Relaxed structures from a DFT study of Hf on Al's site next to N on O's site in Al2O3 (R-3c)

They can include metastable forms, forms that only their symmetry keeps from distorting, and reference structures, such as a clean host or a free molecule. Many lattices were held, and may come from another functional. Learned potentials proposed many of the starting structures, and made any amorphous part.

A supercell with the defect (31 Al, 1 Hf, 1 N and 47 O atoms), relaxed in r2SCAN:
80
Lattice="4.7596 8.2438 0 9.5191 0 0 4.7596 -2.7479 -8.6642" pbc="T T T"
Al 9.522 -0.01 -8.418
Al 14.275 0.005 -8.417
Al 11.896 4.124 -8.42
Al 16.664 4.112 -8.406
O 5.662 -1.405 -7.633
O 10.446 -1.376 -7.591
O 7.879 -0.122 -7.614
O 12.629 -0.114 -7.589
O 10.264 1.483 -7.603
O 14.992 1.516 -7.611
O 8.062 2.728 -7.576
O 12.815 2.758 -7.581
O 10.247 4.002 -7.581
O 14.996 4.031 -7.603
O 12.617 5.605 -7.571
O 17.382 5.605 -7.593
Al 7.116 1.33 -6.78
Al 11.903 1.38 -6.743
Al 9.52 5.491 -6.746
Al 14.268 5.502 -6.742
Al 11.895 -1.38 -6.284
Al 9.529 2.75 -6.267
Al 14.277 2.761 -6.271
Al 7.125 -1.366 -6.244
N 6.353 0.117 -5.475
O 6.419 2.753 -5.464
O 4.002 -1.523 -5.433
O 8.809 -1.498 -5.42
O 11.198 0.108 -5.434
O 8.695 1.349 -5.448
O 13.333 1.398 -5.42
O 11.17 2.639 -5.414
O 8.8 4.236 -5.425
O 13.549 4.235 -5.413
O 10.972 5.482 -5.416
O 15.731 5.516 -5.427
Al 4.693 -0.038 -4.643
Al 9.594 -0.044 -4.593
Al 11.897 4.122 -4.576
Al 7.156 4.197 -4.588
Al 11.899 1.386 -4.092
Al 9.532 5.499 -4.093
Al 14.276 5.488 -4.095
Hf 7.088 1.306 -4.034
O 3.271 -0.015 -3.269
O 7.874 5.421 -3.258
O 15.04 6.96 -3.257
O 8.157 -0.145 -3.188
O 5.306 1.29 -3.176
O 10.245 1.254 -3.249
O 12.605 2.871 -3.238
O 7.944 3 -3.231
O 5.686 4.121 -3.245
O 10.45 4.135 -3.241
O 12.631 5.37 -3.242
O 10.24 6.988 -3.23
Al 4.71 2.797 -2.362
Al 9.555 2.763 -2.385
Al 11.885 6.811 -2.366
Al 7.142 6.87 -2.41
Al 4.719 -0.002 -1.919
Al 9.543 -0.03 -1.902
Al 7.153 4.147 -1.919
Al 11.89 4.119 -1.926
O 1.661 -0.12 -1.083
O 6.412 -0.106 -1.11
O 4.013 1.486 -1.058
O 8.776 1.483 -1.115
O 6.223 2.747 -1.099
O 10.973 2.749 -1.082
O 4.024 4.014 -1.081
O 8.795 4.018 -1.068
O 6.411 5.611 -1.082
O 11.171 5.603 -1.076
O 8.588 6.869 -1.08
O 13.361 6.851 -1.051
Al 2.373 1.371 -0.224
Al 7.139 1.37 -0.246
Al 4.766 5.486 -0.228
Al 9.513 5.504 -0.237

A supercell with the defect (31 Al, 1 Hf, 1 N and 47 O atoms), relaxed in HSE06:
80
Lattice="4.7596 8.2438 0 9.5191 0 0 4.7596 -2.7479 -8.6642" pbc="T T T"
Al 9.522 -0.011 -8.417
Al 14.275 0.004 -8.416
Al 11.895 4.125 -8.42
Al 16.664 4.112 -8.404
O 5.662 -1.404 -7.632
O 10.446 -1.377 -7.591
O 7.88 -0.123 -7.614
O 12.629 -0.115 -7.589
O 10.264 1.483 -7.602
O 14.99 1.517 -7.611
O 8.061 2.727 -7.576
O 12.815 2.759 -7.581
O 10.247 4.001 -7.581
O 14.996 4.03 -7.602
O 12.616 5.605 -7.571
O 17.382 5.604 -7.594
Al 7.115 1.328 -6.783
Al 11.903 1.38 -6.744
Al 9.52 5.491 -6.747
Al 14.268 5.501 -6.743
Al 11.894 -1.38 -6.284
Al 9.529 2.75 -6.265
Al 14.277 2.762 -6.27
Al 7.125 -1.366 -6.24
N 6.355 0.119 -5.474
O 6.419 2.753 -5.461
O 4.002 -1.524 -5.434
O 8.809 -1.499 -5.42
O 11.199 0.108 -5.434
O 8.694 1.349 -5.446
O 13.332 1.398 -5.421
O 11.17 2.638 -5.414
O 8.8 4.236 -5.425
O 13.549 4.235 -5.412
O 10.971 5.481 -5.415
O 15.73 5.517 -5.427
Al 4.694 -0.038 -4.647
Al 9.595 -0.044 -4.594
Al 11.897 4.122 -4.577
Al 7.156 4.2 -4.589
Al 11.899 1.386 -4.091
Al 9.533 5.499 -4.092
Al 14.275 5.488 -4.093
Hf 7.09 1.308 -4.038
O 3.273 -0.015 -3.271
O 7.874 5.421 -3.259
O 15.039 6.961 -3.257
O 8.154 -0.142 -3.188
O 5.311 1.29 -3.176
O 10.245 1.253 -3.249
O 12.605 2.871 -3.238
O 7.943 2.998 -3.231
O 5.686 4.122 -3.245
O 10.45 4.135 -3.24
O 12.631 5.369 -3.242
O 10.24 6.988 -3.23
Al 4.711 2.797 -2.363
Al 9.556 2.763 -2.385
Al 11.885 6.811 -2.366
Al 7.143 6.871 -2.411
Al 4.72 -0.001 -1.919
Al 9.542 -0.03 -1.901
Al 7.153 4.147 -1.918
Al 11.89 4.119 -1.925
O 1.66 -0.12 -1.083
O 6.411 -0.107 -1.109
O 4.013 1.486 -1.058
O 8.777 1.483 -1.115
O 6.223 2.747 -1.099
O 10.973 2.75 -1.081
O 4.025 4.013 -1.081
O 8.795 4.018 -1.068
O 6.411 5.611 -1.082
O 11.172 5.603 -1.076
O 8.588 6.87 -1.08
O 13.361 6.85 -1.052
Al 2.374 1.371 -0.224
Al 7.139 1.369 -0.247
Al 4.766 5.486 -0.23
Al 9.512 5.504 -0.238

A supercell with the defect (31 Al, 1 Hf, 1 N and 47 O atoms), relaxed in PBEsol:
80
Lattice="4.7596 8.2438 0 9.5191 0 0 4.7596 -2.7479 -8.6642" pbc="T T T"
Al 9.523 -0.009 -8.415
Al 14.277 0.004 -8.414
Al 11.896 4.124 -8.418
Al 16.663 4.112 -8.404
O 5.663 -1.406 -7.633
O 10.447 -1.377 -7.592
O 7.88 -0.123 -7.611
O 12.628 -0.115 -7.589
O 10.264 1.485 -7.602
O 14.992 1.517 -7.609
O 8.063 2.729 -7.576
O 12.816 2.758 -7.581
O 10.247 4.001 -7.581
O 14.995 4.03 -7.603
O 12.616 5.606 -7.571
O 17.382 5.606 -7.594
Al 7.119 1.332 -6.774
Al 11.903 1.38 -6.745
Al 9.52 5.491 -6.748
Al 14.268 5.501 -6.743
Al 11.894 -1.38 -6.282
Al 9.529 2.75 -6.264
Al 14.279 2.759 -6.268
Al 7.125 -1.365 -6.242
N 6.353 0.12 -5.474
O 6.424 2.749 -5.465
O 4.002 -1.526 -5.432
O 8.808 -1.5 -5.421
O 11.198 0.109 -5.434
O 8.689 1.349 -5.448
O 13.332 1.398 -5.42
O 11.17 2.637 -5.413
O 8.801 4.237 -5.425
O 13.55 4.234 -5.412
O 10.971 5.483 -5.415
O 15.729 5.517 -5.427
Al 4.694 -0.037 -4.643
Al 9.59 -0.042 -4.596
Al 11.897 4.122 -4.578
Al 7.156 4.196 -4.59
Al 11.898 1.385 -4.09
Al 9.532 5.499 -4.092
Al 14.276 5.488 -4.093
Hf 7.086 1.305 -4.028
O 3.272 -0.016 -3.27
O 7.873 5.419 -3.257
O 15.039 6.961 -3.257
O 8.158 -0.146 -3.194
O 5.301 1.29 -3.182
O 10.243 1.251 -3.249
O 12.604 2.871 -3.238
O 7.945 2.999 -3.239
O 5.689 4.121 -3.246
O 10.451 4.136 -3.24
O 12.631 5.368 -3.242
O 10.238 6.991 -3.229
Al 4.711 2.799 -2.364
Al 9.555 2.761 -2.388
Al 11.884 6.811 -2.369
Al 7.142 6.87 -2.411
Al 4.718 -0.003 -1.916
Al 9.545 -0.03 -1.9
Al 7.153 4.148 -1.918
Al 11.89 4.119 -1.922
O 1.664 -0.12 -1.083
O 6.412 -0.107 -1.112
O 4.016 1.488 -1.058
O 8.777 1.484 -1.117
O 6.223 2.747 -1.102
O 10.973 2.749 -1.08
O 4.025 4.014 -1.079
O 8.796 4.015 -1.069
O 6.411 5.612 -1.083
O 11.171 5.603 -1.074
O 8.587 6.868 -1.079
O 13.359 6.853 -1.053
Al 2.375 1.372 -0.225
Al 7.14 1.37 -0.249
Al 4.765 5.488 -0.23
Al 9.512 5.503 -0.239

A supercell with the defect (31 Al, 1 Hf, 1 N and 47 O atoms), relaxed in RPBE:
80
Lattice="4.7596 8.2438 0 9.5191 0 0 4.7596 -2.7479 -8.6642" pbc="T T T"
Al 9.522 -0.01 -8.415
Al 14.277 0.005 -8.413
Al 11.896 4.125 -8.418
Al 16.664 4.111 -8.403
O 5.658 -1.405 -7.632
O 10.443 -1.377 -7.593
O 7.881 -0.12 -7.61
O 12.63 -0.112 -7.59
O 10.267 1.48 -7.603
O 14.994 1.515 -7.609
O 8.059 2.728 -7.575
O 12.812 2.759 -7.581
O 10.249 4.005 -7.581
O 14.997 4.035 -7.605
O 12.617 5.602 -7.57
O 17.384 5.603 -7.595
Al 7.118 1.331 -6.772
Al 11.904 1.381 -6.745
Al 9.521 5.491 -6.748
Al 14.267 5.501 -6.744
Al 11.894 -1.38 -6.283
Al 9.528 2.75 -6.264
Al 14.279 2.759 -6.268
Al 7.124 -1.363 -6.239
N 6.35 0.117 -5.475
O 6.422 2.754 -5.467
O 4 -1.522 -5.433
O 8.806 -1.497 -5.421
O 11.197 0.106 -5.435
O 8.695 1.346 -5.45
O 13.335 1.399 -5.421
O 11.167 2.641 -5.413
O 8.8 4.234 -5.426
O 13.548 4.231 -5.412
O 10.975 5.483 -5.415
O 15.732 5.517 -5.428
Al 4.694 -0.036 -4.646
Al 9.592 -0.044 -4.596
Al 11.897 4.122 -4.577
Al 7.157 4.198 -4.591
Al 11.898 1.385 -4.09
Al 9.533 5.5 -4.092
Al 14.276 5.488 -4.093
Hf 7.086 1.304 -4.022
O 3.267 -0.017 -3.27
O 7.876 5.424 -3.258
O 15.042 6.956 -3.257
O 8.158 -0.154 -3.194
O 5.295 1.295 -3.184
O 10.245 1.255 -3.249
O 12.604 2.868 -3.237
O 7.951 3.001 -3.238
O 5.685 4.12 -3.247
O 10.448 4.137 -3.24
O 12.634 5.37 -3.241
O 10.242 6.989 -3.231
Al 4.709 2.801 -2.363
Al 9.558 2.761 -2.387
Al 11.884 6.809 -2.368
Al 7.143 6.87 -2.41
Al 4.717 -0.002 -1.917
Al 9.545 -0.031 -1.9
Al 7.154 4.148 -1.918
Al 11.889 4.119 -1.922
O 1.662 -0.117 -1.083
O 6.41 -0.101 -1.115
O 4.013 1.484 -1.057
O 8.774 1.48 -1.119
O 6.227 2.746 -1.104
O 10.977 2.749 -1.079
O 4.023 4.017 -1.079
O 8.794 4.019 -1.068
O 6.409 5.608 -1.083
O 11.169 5.6 -1.074
O 8.591 6.869 -1.08
O 13.363 6.852 -1.051
Al 2.374 1.371 -0.223
Al 7.14 1.37 -0.249
Al 4.766 5.487 -0.229
Al 9.512 5.504 -0.238
